Relaxed structures: CaNi4Si6

In CaNi4Si6, one Si atom in 18 (8-fold site) was replaced by Zn, Sn or Sb. All runs used one cell of 33 atoms, in which the atoms and the lattice relaxed.

CaNi4Si6 (I-42m), relaxed in HSE06:
{"group": "I-42m", "cell": {"a": 6.032, "c": 8.429}, "sites": [["Ca", "2a", 0, 0, 0], ["Ni", "8i", 0.1634, 0.1634, 0.3995], ["Si", "4c", 0, 0.5, 0], ["Si", "8i", 0.1984, 0.1984, 0.681]]}

Zn substituting for Si (8-fold site) in CaNi4Si6 (I-42m), 1 in 18, relaxed in r2SCAN:
{"group": "I222", "cell": {"a": 6.033, "b": 6.135, "c": 25.095}, "sites": [["Ca", "2a", 0, 0, 0], ["Ca", "4i", 0, 0, 0.3342], ["Ni", "8k", 0.1576, 0.1646, 0.8673], ["Ni", "8k", 0.1611, 0.1651, 0.1997], ["Ni", "8k", 0.1621, 0.1559, 0.5337], ["Si", "2d", 0, 0.5, 0], ["Si", "4j", 0, 0.5, 0.1667], ["Si", "4j", 0, 0.5, 0.3331], ["Si", "8k", 0.2016, 0.1951, 0.4402], ["Si", "8k", 0.2049, 0.1935, 0.7735], ["Si", "8k", 0.2065, 0.1903, 0.1055], ["Zn", "2b", 0, 0.5, 0.5]]}

Zn substituting for Si (8-fold site) in CaNi4Si6 (I-42m), 1 in 18, relaxed in PBEsol:
{"group": "I222", "cell": {"a": 6.006, "b": 6.099, "c": 25.062}, "sites": [["Ca", "2a", 0, 0, 0], ["Ca", "4i", 0, 0, 0.3344], ["Ni", "8k", 0.1597, 0.1642, 0.8664], ["Ni", "8k", 0.1631, 0.1654, 0.1989], ["Ni", "8k", 0.1636, 0.1554, 0.5331], ["Si", "2d", 0, 0.5, 0], ["Si", "4j", 0, 0.5, 0.1667], ["Si", "4j", 0, 0.5, 0.3331], ["Si", "8k", 0.1985, 0.1982, 0.4394], ["Si", "8k", 0.2026, 0.1942, 0.7725], ["Si", "8k", 0.2036, 0.192, 0.1047], ["Zn", "2b", 0, 0.5, 0.5]]}

Zn substituting for Si (8-fold site) in CaNi4Si6 (I-42m), 1 in 18, relaxed in HSE06:
{"group": "I222", "cell": {"a": 6.007, "b": 6.114, "c": 25.167}, "sites": [["Ca", "2a", 0, 0, 0], ["Ca", "4i", 0, 0, 0.3344], ["Ni", "8k", 0.1588, 0.1661, 0.867], ["Ni", "8k", 0.1622, 0.1672, 0.1994], ["Ni", "8k", 0.1644, 0.156, 0.5335], ["Si", "2d", 0, 0.5, 0], ["Si", "4j", 0, 0.5, 0.1668], ["Si", "4j", 0, 0.5, 0.3331], ["Si", "8k", 0.2001, 0.1939, 0.4396], ["Si", "8k", 0.2043, 0.191, 0.7728], ["Si", "8k", 0.205, 0.1883, 0.1049], ["Zn", "2b", 0, 0.5, 0.5]]}

Sn substituting for Si (8-fold site) in CaNi4Si6 (I-42m), 1 in 18, relaxed in r2SCAN:
{"group": "I222", "cell": {"a": 6.059, "b": 6.208, "c": 25.179}, "sites": [["Ca", "2a", 0, 0, 0], ["Ca", "4i", 0, 0, 0.3329], ["Ni", "8k", 0.158, 0.1624, 0.8665], ["Ni", "8k", 0.1597, 0.1523, 0.5357], ["Ni", "8k", 0.1597, 0.1664, 0.2007], ["Si", "2d", 0, 0.5, 0], ["Si", "4j", 0, 0.5, 0.1675], ["Si", "4j", 0, 0.5, 0.3333], ["Si", "8k", 0.2062, 0.1936, 0.1076], ["Si", "8k", 0.2068, 0.1891, 0.7736], ["Si", "8k", 0.2164, 0.1845, 0.4388], ["Sn", "2b", 0, 0.5, 0.5]]}

Sn substituting for Si (8-fold site) in CaNi4Si6 (I-42m), 1 in 18, relaxed in PBEsol:
{"group": "I222", "cell": {"a": 6.026, "b": 6.182, "c": 25.134}, "sites": [["Ca", "2a", 0, 0, 0], ["Ca", "4i", 0, 0, 0.3331], ["Ni", "8k", 0.1599, 0.1619, 0.8656], ["Ni", "8k", 0.1609, 0.152, 0.535], ["Ni", "8k", 0.1618, 0.1668, 0.1999], ["Si", "2d", 0, 0.5, 0], ["Si", "4j", 0, 0.5, 0.1675], ["Si", "4j", 0, 0.5, 0.3333], ["Si", "8k", 0.2042, 0.1945, 0.1066], ["Si", "8k", 0.2049, 0.1892, 0.7726], ["Si", "8k", 0.2152, 0.1852, 0.4379], ["Sn", "2b", 0, 0.5, 0.5]]}

Sn substituting for Si (8-fold site) in CaNi4Si6 (I-42m), 1 in 18, relaxed in HSE06:
{"group": "I222", "cell": {"a": 6.032, "b": 6.179, "c": 25.26}, "sites": [["Ca", "2a", 0, 0, 0], ["Ca", "4i", 0, 0, 0.3327], ["Ni", "8k", 0.1598, 0.1639, 0.8661], ["Ni", "8k", 0.1609, 0.1681, 0.2004], ["Ni", "8k", 0.1617, 0.1532, 0.5355], ["Si", "2d", 0, 0.5, 0], ["Si", "4j", 0, 0.5, 0.1677], ["Si", "4j", 0, 0.5, 0.3333], ["Si", "8k", 0.2044, 0.1924, 0.1071], ["Si", "8k", 0.2063, 0.1874, 0.773], ["Si", "8k", 0.2148, 0.1833, 0.438], ["Sn", "2b", 0, 0.5, 0.5]]}

Sb substituting for Si (8-fold site) in CaNi4Si6 (I-42m), 1 in 18, relaxed in r2SCAN:
{"group": "I222", "cell": {"a": 6.066, "b": 6.208, "c": 25.225}, "sites": [["Ca", "2a", 0, 0, 0], ["Ca", "4i", 0, 0, 0.3321], ["Ni", "8k", 0.1574, 0.1676, 0.2011], ["Ni", "8k", 0.1588, 0.1537, 0.5361], ["Ni", "8k", 0.1602, 0.1606, 0.8664], ["Sb", "2b", 0, 0.5, 0.5], ["Si", "2d", 0, 0.5, 0], ["Si", "4j", 0, 0.5, 0.1672], ["Si", "4j", 0, 0.5, 0.3337], ["Si", "8k", 0.2037, 0.1979, 0.1085], ["Si", "8k", 0.209, 0.187, 0.7737], ["Si", "8k", 0.2193, 0.1805, 0.4382]]}

Sb substituting for Si (8-fold site) in CaNi4Si6 (I-42m), 1 in 18, relaxed in PBEsol:
{"group": "I222", "cell": {"a": 6.033, "b": 6.184, "c": 25.172}, "sites": [["Ca", "2a", 0, 0, 0], ["Ca", "4i", 0, 0, 0.3323], ["Ni", "8k", 0.1603, 0.1677, 0.2003], ["Ni", "8k", 0.1604, 0.153, 0.5353], ["Ni", "8k", 0.1618, 0.1599, 0.8656], ["Sb", "2b", 0, 0.5, 0.5], ["Si", "2d", 0, 0.5, 0], ["Si", "4j", 0, 0.5, 0.1673], ["Si", "4j", 0, 0.5, 0.3336], ["Si", "8k", 0.2018, 0.1989, 0.1075], ["Si", "8k", 0.2062, 0.1879, 0.7728], ["Si", "8k", 0.2176, 0.1819, 0.4373]]}

Sb substituting for Si (8-fold site) in CaNi4Si6 (I-42m), 1 in 18, relaxed in HSE06:
{"group": "I222", "cell": {"a": 6.042, "b": 6.177, "c": 25.297}, "sites": [["Ca", "2a", 0, 0, 0], ["Ca", "4i", 0, 0, 0.332], ["Ni", "8k", 0.1589, 0.1696, 0.2008], ["Ni", "8k", 0.1599, 0.1556, 0.5359], ["Ni", "8k", 0.162, 0.1615, 0.866], ["Sb", "2b", 0, 0.5, 0.5], ["Si", "2d", 0, 0.5, 0], ["Si", "4j", 0, 0.5, 0.1674], ["Si", "4j", 0, 0.5, 0.3338], ["Si", "8k", 0.2018, 0.1976, 0.108], ["Si", "8k", 0.2082, 0.1851, 0.7732], ["Si", "8k", 0.2192, 0.1778, 0.4374]]}
